Relaxed point defects in HgZn3Se4 (Pmn21)

Each is one defect in a periodic cell, named by the atoms that it adds and removes. Nearby atoms may have rearranged, and its site needn't be the most stable one. Unless it was free, the lattice is the bulk crystal's, which may come from another functional.

Na in place of one Zn atom (Hg6NaSe24Zn17, charge +1), relaxed in r2SCAN+rVV10:
48
Lattice="0 7.0309 -6.6899 8.1273 0 -6.6899 -8.1273 -7.0309 -6.6899" pbc="T T T"
Se -0.048 1.103 -17.457
Zn 0.016 -1.265 -16.839
Zn 1.854 2.456 -16.667
Se 0.062 -1.416 -14.422
Se 2.065 2.376 -14.215
Se -4.093 -1.119 -14.109
Hg -0.057 1.046 -13.454
Zn 6.031 4.64 -13.456
Hg -0.073 -5.84 -13.443
Zn 2.067 -2.418 -13.37
Zn -2.005 -2.193 -13.402
Zn -4.164 1.199 -13.374
Zn 4.026 1.202 -13.373
Se -4.088 -5.58 -11.063
Se -6.166 -2.422 -11.014
Se 1.74 -2.384 -10.968
Se -1.655 -1.776 -10.972
Se -4.333 1.37 -10.955
Se 6.186 4.6 -11.014
Se 1.953 4.767 -10.96
Se -0.637 0.409 -10.9
Se 4.102 1.17 -10.91
Hg 4.119 -1.763 -10.198
Zn -6.146 -4.658 -10.078
Zn -2.227 2.127 -10.106
Hg 4.156 6.023 -10.067
Hg -4.07 -1.125 -10.039
Zn 6.082 2.362 -10.032
Zn -2.08 -5.094 -9.891
Zn 2.691 2.806 -9.914
Na 1.707 -0.048 -9.346
Se -6.032 -4.654 -7.658
Se -0.02 -1.433 -7.675
Se 2.027 2.346 -7.655
Se -2.205 2.367 -7.663
Se -2.226 -4.647 -7.58
Se 5.934 2.517 -7.574
Se -0.035 5.683 -7.562
Se 4.026 -1.158 -7.498
Se -4.071 -1.155 -7.365
Zn 4.045 1.207 -6.831
Zn 2.033 4.643 -6.759
Zn -2.027 -2.343 -6.735
Zn 1.989 -2.349 -6.705
Hg -0.28 0.906 -6.611
Se -1.728 -2.645 -4.304
Se -0.036 1.115 -3.998
Zn -0.02 -1.22 -3.274

Na in place of one Zn atom (Hg12NaSe48Zn35, charge -1), relaxed in r2SCAN+rVV10:
96
Lattice="8.1273 7.0309 -6.6899 -8.1273 7.0309 -6.6899 0 14.0618 6.6899" pbc="T T T"
Se -1.912 11.659 -10.968
Se 1.913 11.66 -10.967
Se -0.001 15.181 -10.696
Na 0.004 20.002 -10.056
Zn -0.001 12.84 -10.043
Se -5.987 9.395 -7.665
Se 5.985 9.396 -7.662
Se -2.136 9.439 -7.613
Se 2.134 9.437 -7.613
Se 0 12.727 -7.604
Se -2.15 16.468 -7.617
Se 2.151 16.469 -7.614
Se -4.051 12.938 -7.383
Se 4.052 12.935 -7.377
Se -0.001 19.709 -7.414
Zn -6.052 11.657 -6.761
Zn 6.055 11.657 -6.76
Zn -4.062 8.259 -6.706
Zn 4.06 8.257 -6.707
Zn -2.035 11.705 -6.703
Zn 2.035 11.701 -6.707
Hg 0.001 15.229 -6.668
Zn -4.067 15.291 -6.703
Zn 4.068 15.289 -6.699
Hg -0.006 22.203 -6.69
Hg -0.004 8.173 -6.642
Zn -2.049 18.721 -6.643
Zn 2.045 18.721 -6.638
Se -6.121 11.527 -4.372
Se 6.13 11.533 -4.371
Se -1.907 4.622 -4.273
Se 1.907 4.621 -4.273
Se -4.028 8.316 -4.27
Se 4.028 8.321 -4.272
Se -1.934 11.679 -4.271
Se 1.93 11.678 -4.274
Se -4.082 15.4 -4.259
Se 4.081 15.388 -4.257
Se -4.035 22.463 -4.283
Se 4.034 22.465 -4.282
Se -1.945 18.671 -4.207
Se 1.944 18.667 -4.202
Se -0.002 8.169 -4.005
Se 0 15.196 -4.016
Se -0.002 22.224 -4.017
Zn -6.057 9.355 -3.379
Zn -2.034 9.42 -3.381
Zn 2.029 9.418 -3.381
Zn 6.058 9.358 -3.383
Zn -0.002 12.836 -3.375
Zn -2.044 16.396 -3.353
Zn -6.076 16.556 -3.401
Zn 6.067 16.553 -3.405
Zn -0.001 19.865 -3.374
Zn -2.005 23.467 -3.365
Zn 2 23.469 -3.366
Hg -4.054 5.848 -3.316
Zn 0 5.818 -3.338
Hg 4.058 5.851 -3.325
Hg -4.16 12.883 -3.342
Hg 4.158 12.868 -3.347
Zn 2.047 16.389 -3.35
Hg -4.027 20.014 -3.272
Hg 4.027 20.017 -3.273
Se 0.001 5.689 -0.907
Se -2.151 9.446 -0.943
Se 2.149 9.447 -0.945
Se 0.001 12.709 -0.936
Se -6 16.486 -0.947
Se -2.145 16.458 -0.914
Se 2.144 16.456 -0.91
Se 5.995 16.485 -0.949
Se 0 19.756 -0.919
Se -4.086 12.94 -0.688
Se 4.086 12.939 -0.694
Se -4.06 19.958 -0.645
Se 4.061 19.956 -0.645
Hg -0.001 8.188 0.038
Zn -2.057 11.711 -0.045
Zn 2.06 11.711 -0.047
Hg -0.002 15.186 0.012
Zn -4.093 15.292 -0.033
Zn 4.093 15.285 -0.035
Zn -6.102 18.725 -0.027
Zn -2.027 18.725 -0.021
Zn 2.027 18.724 -0.02
Zn 6.103 18.724 -0.027
Hg -0.001 1.156 0.054
Se -1.977 11.777 2.398
Se 1.974 11.776 2.396
Se -0.004 8.476 2.614
Se -0.002 15.198 2.651
Zn -0.003 12.847 3.316
Zn -2.031 16.416 3.285
Zn 2.03 16.414 3.283
Se 0 12.731 5.76
